Relaxed structures: BaH2At

One point defect at a time was put into BaH2At: Ba vacancy (site 1 of 2); At vacancy (7-fold site); At interstitial. The perfect cell has 32 atoms. Its lattice was held, and the atoms relaxed.

BaH2At (Cm), relaxed in r2SCAN:
{"group": "Cm", "cell": {"a": 6.61, "b": 6.624, "c": 10.814, "beta": 107.79}, "sites": [["At", "2a", 0.2021, 0, 0.4094], ["At", "2a", 0.4197, 0, 0.8445], ["Ba", "2a", 0.1252, 0.5, 0.2554], ["Ba", "2a", 0.495, 0.5, 0.9951], ["H", "2a", 0.267, 0.5, 0.6517], ["H", "2a", 0.38, 0.5, 0.6519], ["H", "4b", 0.3104, 0.25, 0.1257]]}

BaH2At (Cm), relaxed in PBE0 (doubtful: it relaxed to a cell whose proportions differ from the given one's by over 8%):
{"group": "Cm", "cell": {"a": 6.585, "b": 6.596, "c": 11.383, "beta": 106.69}, "sites": [["At", "2a", 0.1911, 0, 0.3904], ["At", "2a", 0.4257, 0, 0.8554], ["Ba", "2a", 0.1189, 0.5, 0.2444], ["Ba", "2a", 0.4965, 0.5, 0.9983], ["H", "2a", 0.274, 0.5, 0.664], ["H", "2a", 0.3874, 0.5, 0.6636], ["H", "4b", 0.308, 0.2501, 0.1217]]}

BaH2At (Cm), relaxed in HSE06 (doubtful: it relaxed to a cell whose proportions differ from the given one's by over 8%):
{"group": "Cm", "cell": {"a": 6.582, "b": 6.594, "c": 11.386, "beta": 106.66}, "sites": [["At", "2a", 0.1912, 0, 0.391], ["At", "2a", 0.4259, 0, 0.8558], ["Ba", "2a", 0.1191, 0.5, 0.245], ["Ba", "2a", 0.4969, 0.5, 0.999], ["H", "2a", 0.2734, 0.5, 0.6623], ["H", "2a", 0.3867, 0.5, 0.6619], ["H", "4b", 0.3082, 0.2501, 0.1223]]}

A neutral Ba vacancy (site 1 of 2) in BaH2At (Cm), 32-atom cell, relaxed in PBEsol:
31
Lattice="-6.5371 6.5685 0.0219 6.5371 6.5685 -0.0219 -3.3689 0 -9.825" pbc="T T T"
H -5.001 4.936 -8.617
H -1.763 4.92 -8.65
H -5.001 8.201 -8.617
H -1.763 8.217 -8.65
H 1.32 4.7 -8.459
H 1.32 8.437 -8.459
H -1.525 1.867 -8.426
H -1.525 11.27 -8.426
Ba -3.377 3.252 -7.387
Ba -6.678 6.569 -7.354
Ba -0.071 6.569 -7.442
Ba -3.377 9.885 -7.387
At -0.116 3.317 -5.889
At -3.356 6.569 -5.925
At -0.116 9.82 -5.889
At 3.138 6.569 -5.829
H -6.236 6.569 -4.365
H -7.002 6.569 -4.349
H -3.674 3.282 -3.106
H -2.908 3.269 -3.121
H -0.408 6.569 -3.095
H 0.359 6.569 -3.114
H -3.674 9.855 -3.106
H -2.908 9.868 -3.121
At -0.003 3.196 -1.412
At -3.361 6.569 -1.352
At 3.353 6.569 -1.352
At -0.003 9.941 -1.412
Ba -0.015 6.569 -0.158
Ba -3.277 3.292 -0.115
Ba -3.277 9.845 -0.115

A neutral Ba vacancy (site 1 of 2) in BaH2At (Cm), 32-atom cell, relaxed in r2SCAN:
31
Lattice="-6.6094 6.624 0.0443 6.6094 6.624 -0.0443 -3.3741 0 -10.2744" pbc="T T T"
H -5.018 4.994 -9.001
H -1.764 4.974 -9.048
H -5.018 8.253 -9.001
H -1.764 8.273 -9.048
H -1.497 1.886 -8.788
H 1.354 4.721 -8.843
H 1.354 8.527 -8.843
H -1.497 11.362 -8.788
Ba -0.04 6.624 -7.811
Ba -3.378 3.287 -7.734
Ba -6.704 6.624 -7.672
Ba -3.378 9.961 -7.734
At -3.339 6.624 -6.161
At -0.071 3.349 -6.133
At 3.212 6.624 -6.137
At -0.071 9.899 -6.133
H -7.019 6.624 -4.376
H -6.273 6.624 -4.386
H -2.97 3.292 -3.352
H -2.97 9.955 -3.352
H -3.717 3.314 -3.346
H -0.401 6.624 -3.32
H 0.346 6.624 -3.326
H -3.717 9.933 -3.346
At -0.023 3.217 -1.455
At -0.023 10.031 -1.455
At -3.414 6.624 -1.412
At 3.378 6.624 -1.419
Ba -0.026 6.624 -0.167
Ba -3.325 3.326 -0.081
Ba -3.325 9.922 -0.081

A neutral Ba vacancy (site 1 of 2) in BaH2At (Cm), 32-atom cell, relaxed in HSE06 (doubtful: it relaxed to a cell whose proportions differ from the given one's by over 8%):
31
Lattice="-6.5821 6.5936 0.0349 6.5821 6.5936 -0.0349 -3.3761 0 -10.8902" pbc="T T T"
H -5.008 4.975 -9.586
H -1.77 4.964 -9.62
H -5.008 8.213 -9.586
H -1.77 8.223 -9.62
H -1.499 1.871 -9.354
H 1.327 4.712 -9.396
H 1.327 8.475 -9.396
H -1.499 11.317 -9.354
Ba -0.081 6.594 -8.374
Ba -3.375 3.29 -8.34
Ba -6.668 6.594 -8.28
Ba -3.375 9.897 -8.34
At -0.075 3.321 -6.793
At 3.197 6.594 -6.806
At -0.075 9.866 -6.793
At -3.343 6.594 -6.716
H -7.02 6.594 -4.75
H -6.272 6.594 -4.761
H -2.955 3.284 -3.351
H -0.403 6.594 -3.369
H 0.346 6.594 -3.379
H -2.955 9.903 -3.351
H -3.703 3.295 -3.341
H -3.703 9.893 -3.341
At -0.026 3.174 -1.331
At -3.433 6.594 -1.306
At 3.392 6.594 -1.323
At -0.026 10.013 -1.331
Ba -0.021 6.594 -0.128
Ba -3.31 3.306 -0.023
Ba -3.31 9.881 -0.023

A neutral At vacancy (7-fold site) in BaH2At (Cm), 32-atom cell, spin-polarized, relaxed in PBEsol:
31
Lattice="-6.5371 6.5685 0.0219 6.5371 6.5685 -0.0219 -3.3689 0 -9.825" pbc="T T T"
H -1.761 1.647 -8.71
H -5.002 4.915 -8.698
H -1.733 4.935 -8.702
H 1.52 4.94 -8.714
H -5.002 8.222 -8.698
H -1.733 8.202 -8.702
H 1.52 8.197 -8.714
H -1.761 11.49 -8.71
Ba -6.645 6.569 -7.464
Ba -3.374 3.282 -7.424
Ba -0.102 6.569 -7.402
Ba -3.374 9.855 -7.424
At -0.1 3.267 -5.927
At -3.386 6.569 -5.918
At 3.187 6.569 -5.895
At -0.1 9.87 -5.927
H 0.522 6.569 -3.159
H -3.679 3.047 -3.074
H -2.911 3.047 -3.083
H -7.146 6.569 -3.125
H -6.379 6.569 -3.117
H -0.245 6.569 -3.128
H -3.679 10.09 -3.074
H -2.911 10.09 -3.083
At -0.019 3.287 -1.618
At -3.286 6.569 -1.596
At -0.019 9.85 -1.618
Ba -3.282 3.265 -0.12
Ba -6.574 6.569 -0.129
Ba 0.009 6.569 -0.132
Ba -3.282 9.872 -0.12

A neutral At vacancy (7-fold site) in BaH2At (Cm), 32-atom cell, spin-polarized, relaxed in r2SCAN:
31
Lattice="-6.6094 6.624 0.0443 6.6094 6.624 -0.0443 -3.3741 0 -10.2744" pbc="T T T"
H -1.743 1.658 -9.085
H -5.031 4.959 -9.064
H -1.736 4.961 -9.088
H 1.583 4.965 -9.11
H -5.031 8.288 -9.064
H -1.736 8.287 -9.088
H 1.583 8.283 -9.11
H -1.743 11.59 -9.085
Ba -0.069 6.624 -7.773
Ba -3.375 3.311 -7.729
Ba -6.682 6.624 -7.743
Ba -3.375 9.937 -7.729
At -0.06 3.305 -6.166
At 3.253 6.624 -6.156
At -0.06 9.943 -6.166
At -3.372 6.624 -6.147
H -0.162 6.624 -3.358
H 0.585 6.624 -3.351
H -3.714 3.045 -3.271
H -2.966 3.045 -3.276
H -7.274 6.624 -3.29
H -6.527 6.624 -3.308
H -3.714 10.203 -3.271
H -2.966 10.203 -3.276
At -0.028 3.314 -1.683
At -3.332 6.624 -1.657
At -0.028 9.934 -1.683
Ba -3.323 3.292 -0.104
Ba -6.65 6.624 -0.094
Ba 0.003 6.624 -0.124
Ba -3.323 9.956 -0.104

A neutral At vacancy (7-fold site) in BaH2At (Cm), 32-atom cell, spin-polarized, relaxed in PBE0 (doubtful: it relaxed to a cell whose proportions differ from the given one's by over 8%):
31
Lattice="-6.5845 6.5957 0.036 6.5845 6.5957 -0.036 -3.3757 0 -10.8851" pbc="T T T"
H -1.744 1.653 -9.682
H -5.025 4.942 -9.665
H -1.751 4.933 -9.683
H 1.569 4.934 -9.7
H -5.025 8.25 -9.665
H -1.751 8.258 -9.683
H 1.569 8.258 -9.7
H -1.744 11.538 -9.682
Ba -0.085 6.596 -8.374
Ba -3.376 3.299 -8.312
Ba -6.668 6.596 -8.327
Ba -3.376 9.892 -8.312
At 3.222 6.596 -6.758
At -0.075 3.293 -6.744
At -3.372 6.596 -6.731
At -0.075 9.899 -6.744
H -6.726 6.596 -3.362
H 0.043 6.596 -3.431
H 0.79 6.596 -3.379
H -7.472 6.596 -3.294
H -3.699 2.834 -3.244
H -2.95 2.835 -3.248
H -3.699 10.357 -3.244
H -2.95 10.356 -3.248
At -0.024 3.299 -1.696
At -3.317 6.596 -1.681
At -0.024 9.893 -1.696
Ba -3.308 3.279 -0.105
Ba -6.619 6.596 -0.086
Ba 0.003 6.596 -0.121
Ba -3.308 9.913 -0.105

A neutral At vacancy (7-fold site) in BaH2At (Cm), 32-atom cell, spin-polarized, relaxed in HSE06 (doubtful: it relaxed to a cell whose proportions differ from the given one's by over 8%):
31
Lattice="-6.5821 6.5936 0.0349 6.5821 6.5936 -0.0349 -3.3761 0 -10.8902" pbc="T T T"
H -1.745 1.653 -9.684
H -5.025 4.94 -9.668
H -1.751 4.932 -9.688
H 1.566 4.933 -9.704
H -5.025 8.247 -9.668
H -1.751 8.255 -9.688
H 1.566 8.254 -9.704
H -1.745 11.535 -9.684
Ba -0.087 6.594 -8.376
Ba -3.377 3.298 -8.314
Ba -6.667 6.594 -8.329
Ba -3.377 9.889 -8.314
At 3.218 6.594 -6.756
At -0.078 3.292 -6.743
At -3.373 6.594 -6.731
At -0.078 9.895 -6.743
H -6.729 6.594 -3.37
H 0.049 6.594 -3.438
H 0.795 6.594 -3.388
H -2.948 2.824 -3.251
H -7.474 6.594 -3.302
H -2.948 10.363 -3.251
H -3.697 2.823 -3.248
H -3.697 10.364 -3.248
At -0.024 3.298 -1.698
At -3.315 6.594 -1.684
At -0.024 9.889 -1.698
Ba -3.306 3.279 -0.104
Ba -6.615 6.594 -0.086
Ba 0.002 6.594 -0.119
Ba -3.306 9.908 -0.104

A neutral At interstitial in BaH2At (Cm), 32-atom cell, spin-polarized, relaxed in PBEsol (doubtful: the cell, or its vacuum, may be too small for this result):
33
Lattice="-6.5371 6.5685 0.0219 6.5371 6.5685 -0.0219 -3.3689 0 -9.825" pbc="T T T"
H -1.714 8.236 -8.895
H 1.563 4.959 -8.84
H 1.603 8.266 -8.751
H -1.804 4.867 -8.665
H -5.067 8.14 -8.66
H -1.68 11.565 -8.74
H -1.769 1.602 -8.577
H -5.028 4.906 -8.627
Ba -0.155 6.649 -7.676
Ba -3.29 9.796 -7.675
Ba -3.362 3.258 -7.307
Ba -6.664 6.569 -7.285
At 0.261 3.645 -6.073
At -3.322 6.609 -5.951
At 2.696 6.07 -5.857
At -0.138 9.811 -5.926
At -1.762 1.615 -4.5
H -3.4 3.483 -3.171
H -6.516 6.422 -3.138
H 0.346 6.517 -3.14
H -0.416 6.609 -3.123
H -2.884 9.836 -3.099
H -3.647 9.912 -3.105
H -4.066 3.793 -2.936
H -5.829 6.129 -2.941
At 0.056 3.309 -1.592
At -3.238 6.626 -1.609
At -0.063 9.81 -1.566
At 3.201 6.524 -1.527
Ba -3.229 3.337 -0.211
Ba -6.519 6.584 -0.191
Ba -0.055 6.522 -0.118
Ba -3.291 9.832 -0.069
